Relaxed structures from a DFT study of HfCl4 adsorbed on bare In0.5Ga0.5As(110)

They can include metastable forms and reference structures, such as a clean host or a free molecule. Learned potentials proposed many of the starting structures, and made any amorphous part.

A slab (As30Cl4Ga15HfIn15), relaxed in r2SCAN+rVV10 with the first 24 atoms held:
65
Lattice="10.1604 0 0 -0.0606 14.3474 0 0 0 30" pbc="T T F"
As 9.29 2.441 5
As 2.495 7.223 5.001
As 5.863 12.005 5.002
As 2.868 0.101 5.187
As 6.235 4.884 5.186
As 9.6 9.665 5.185
In 0.324 0.246 5.726
In 3.692 5.027 5.726
In 7.057 9.808 5.729
Ga 7.025 2.679 5.833
Ga 0.23 7.46 5.834
Ga 3.598 12.243 5.835
As 5.894 1.146 7.337
In 0.028 3.471 7.277
As 9.26 5.927 7.338
In 3.393 8.253 7.279
As 2.467 10.711 7.339
In 6.761 13.036 7.279
Ga 3.418 1.101 7.382
Ga 6.785 5.884 7.382
Ga -0.008 10.668 7.379
As 2.648 3.445 7.492
As 6.013 8.226 7.495
As 9.381 13.01 7.493
As 5.928 4.774 9.434
As 9.288 9.539 9.425
As 2.496 14.341 9.445
In 6.861 2.329 9.462
As 9.48 2.274 9.533
Ga 3.446 4.674 9.496
As 2.679 7.047 9.536
In 0.051 7.079 9.492
Ga 6.811 9.455 9.495
As 6.041 11.822 9.528
In 3.416 11.892 9.475
Ga 0.012 14.258 9.495
As 2.538 3.515 11.489
As 5.906 8.256 11.478
Ga 6.848 13.134 11.466
As 9.297 13.109 11.512
As 6.069 1.07 11.586
Ga 0.071 3.433 11.609
As 9.432 5.783 11.628
Ga 3.441 8.206 11.606
As 2.618 10.557 11.592
In 3.443 1.056 11.712
In 6.801 5.779 11.731
In -0.011 10.626 11.671
Ga 0.357 7.352 13.118
Ga 3.483 12.187 13.127
Ga 7.104 2.45 13.33
In 3.691 5.004 13.277
In 7.109 9.661 13.286
In 0.21 0.227 13.426
As 5.914 12.004 13.498
As 9.495 2.636 13.791
As 2.69 7.361 13.793
As 6.147 4.613 14.003
As 9.582 9.426 13.974
As 2.69 14.246 14.013
Cl 6.399 0.948 15.199
Cl 9.174 13.368 15.719
Hf 6.811 12.925 15.844
Cl 7.187 10.671 16.489
Cl 5.315 13.271 17.582

A slab (As30Cl4Ga15HfIn15), relaxed in r2SCAN+rVV10 with the first 24 atoms held:
65
Lattice="10.1604 0 0 -0.0606 14.3474 0 0 0 30" pbc="T T F"
As 9.29 2.441 5
As 2.495 7.223 5.001
As 5.863 12.005 5.002
As 2.868 0.101 5.187
As 6.235 4.884 5.186
As 9.6 9.665 5.185
In 0.324 0.246 5.726
In 3.692 5.027 5.726
In 7.057 9.808 5.729
Ga 7.025 2.679 5.833
Ga 0.23 7.46 5.834
Ga 3.598 12.243 5.835
As 5.894 1.146 7.337
In 0.028 3.471 7.277
As 9.26 5.927 7.338
In 3.393 8.253 7.279
As 2.467 10.711 7.339
In 6.761 13.036 7.279
Ga 3.418 1.101 7.382
Ga 6.785 5.884 7.382
Ga -0.008 10.668 7.379
As 2.648 3.445 7.492
As 6.013 8.226 7.495
As 9.381 13.01 7.493
As 2.556 0.002 9.44
As 5.909 4.75 9.431
As 9.299 9.541 9.421
As 9.466 2.25 9.522
In 6.839 2.289 9.501
Ga 3.433 4.677 9.495
In 0.059 7.086 9.488
As 2.687 7.05 9.532
Ga 6.82 9.475 9.491
As 6.065 11.84 9.543
In 3.448 11.913 9.454
Ga 0.009 14.243 9.49
As 2.528 3.509 11.495
As 9.37 5.703 11.542
Ga 3.485 8.326 11.51
As 5.954 8.323 11.514
As 9.265 13.092 11.491
Ga 0.055 3.393 11.592
As 2.684 10.636 11.578
In 0.076 10.662 11.617
Ga 6.795 13 11.63
In 3.424 1.036 11.729
As 6.057 1.003 11.652
In 6.758 5.821 11.693
Ga 7.126 2.577 13.16
Ga 0.198 7.146 13.176
In 0.306 0.233 13.287
In 3.679 4.961 13.313
Ga 3.631 12.049 13.324
In 7.021 9.839 13.357
As 2.604 7.335 13.559
As 9.47 2.586 13.803
As 9.564 9.363 13.793
As 6.038 12.18 13.842
As 6.157 4.651 14.006
As 2.711 14.211 14.006
Cl 2.711 10.597 15.352
Cl 0.018 6.497 15.565
Hf 1.411 8.598 15.869
Cl 2.974 7.57 17.239
Cl 0.001 9.55 17.448

A slab (As30Cl4Ga15HfIn15), relaxed in r2SCAN+rVV10 with the first 24 atoms held:
65
Lattice="10.1604 0 0 -0.0606 14.3474 0 0 0 30" pbc="T T F"
As 9.29 2.441 5
As 2.495 7.223 5.001
As 5.863 12.005 5.002
As 2.868 0.101 5.187
As 6.235 4.884 5.186
As 9.6 9.665 5.185
In 0.324 0.246 5.726
In 3.692 5.027 5.726
In 7.057 9.808 5.729
Ga 7.025 2.679 5.833
Ga 0.23 7.46 5.834
Ga 3.598 12.243 5.835
As 5.894 1.146 7.337
In 0.028 3.471 7.277
As 9.26 5.927 7.338
In 3.393 8.253 7.279
As 2.467 10.711 7.339
In 6.761 13.036 7.279
Ga 3.418 1.101 7.382
Ga 6.785 5.884 7.382
Ga -0.008 10.668 7.379
As 2.648 3.445 7.492
As 6.013 8.226 7.495
As 9.381 13.01 7.493
As 5.929 4.774 9.441
As 9.288 9.559 9.436
As 2.504 14.323 9.44
In 6.839 2.318 9.483
As 9.464 2.266 9.527
Ga 3.449 4.699 9.471
In 0.057 7.107 9.471
As 2.679 7.056 9.536
Ga 6.803 9.459 9.499
As 6.047 11.834 9.54
In 3.419 11.86 9.495
Ga 0.021 14.253 9.485
As 2.563 3.535 11.448
Ga 0.114 3.523 11.505
As 5.891 8.29 11.495
As 9.271 13.085 11.479
As 6.069 1.016 11.631
As 9.428 5.827 11.597
Ga 3.422 8.202 11.624
As 2.636 10.556 11.631
Ga 6.802 13.011 11.604
In 3.438 1.071 11.69
In 6.8 5.831 11.717
In 0.007 10.613 11.708
Ga 3.705 12.129 13.126
Ga 7.027 2.623 13.164
Ga 0.294 7.316 13.236
In 0.363 0.184 13.259
In 7.039 9.805 13.259
In 3.576 4.968 13.36
As 9.436 2.543 13.627
As 2.663 7.363 13.811
As 6.043 12.154 13.789
As 6.096 4.665 14
As 9.504 9.438 13.978
As 2.762 14.199 13.98
Cl 2.324 3.247 15.262
Cl 9.381 5.86 15.35
Hf 0.134 3.808 16.077
Cl 8.823 2.285 17.032
Cl 1.002 4.638 18.072

A slab (As30Cl4Ga15HfIn15), relaxed in r2SCAN+rVV10 with the first 24 atoms held:
65
Lattice="10.1604 0 0 -0.0606 14.3474 0 0 0 30" pbc="T T F"
As 9.29 2.441 5
As 2.495 7.223 5.001
As 5.863 12.005 5.002
As 2.868 0.101 5.187
As 6.235 4.884 5.186
As 9.6 9.665 5.185
In 0.324 0.246 5.726
In 3.692 5.027 5.726
In 7.057 9.808 5.729
Ga 7.025 2.679 5.833
Ga 0.23 7.46 5.834
Ga 3.598 12.243 5.835
As 5.894 1.146 7.337
In 0.028 3.471 7.277
As 9.26 5.927 7.338
In 3.393 8.253 7.279
As 2.467 10.711 7.339
In 6.761 13.036 7.279
Ga 3.418 1.101 7.382
Ga 6.785 5.884 7.382
Ga -0.008 10.668 7.379
As 2.648 3.445 7.492
As 6.013 8.226 7.495
As 9.381 13.01 7.493
As 5.925 4.761 9.434
As 9.293 9.544 9.434
As 2.504 14.34 9.436
In 6.844 2.301 9.494
As 9.469 2.277 9.533
Ga 3.44 4.679 9.494
In 0.051 7.083 9.49
As 2.679 7.052 9.538
Ga 6.813 9.475 9.481
As 6.036 11.836 9.536
In 3.409 11.883 9.488
Ga 0.025 14.27 9.466
As 9.313 13.115 11.446
As 2.531 3.51 11.484
As 5.896 8.286 11.46
Ga 6.872 13.085 11.515
As 6.058 1.034 11.646
Ga 0.064 3.432 11.611
As 9.433 5.785 11.628
Ga 3.425 8.229 11.604
As 2.626 10.578 11.63
In 3.419 1.044 11.717
In 6.802 5.818 11.7
In 0 10.643 11.683
Ga 0.342 7.354 13.13
Ga 7.114 2.556 13.242
In 7.113 9.689 13.244
Ga 3.564 12.177 13.186
In 3.669 5.021 13.255
In 0.186 0.196 13.387
As 5.984 12.033 13.597
As 9.478 2.614 13.799
As 2.679 7.37 13.792
As 6.135 4.663 13.982
As 9.564 9.429 13.987
As 2.663 14.244 13.999
Cl 8.912 12.994 15.169
Cl 6.295 1.193 15.665
Hf 6.605 13.26 16.023
Cl 4.503 12.384 16.61
Cl 7.473 12.921 18.154
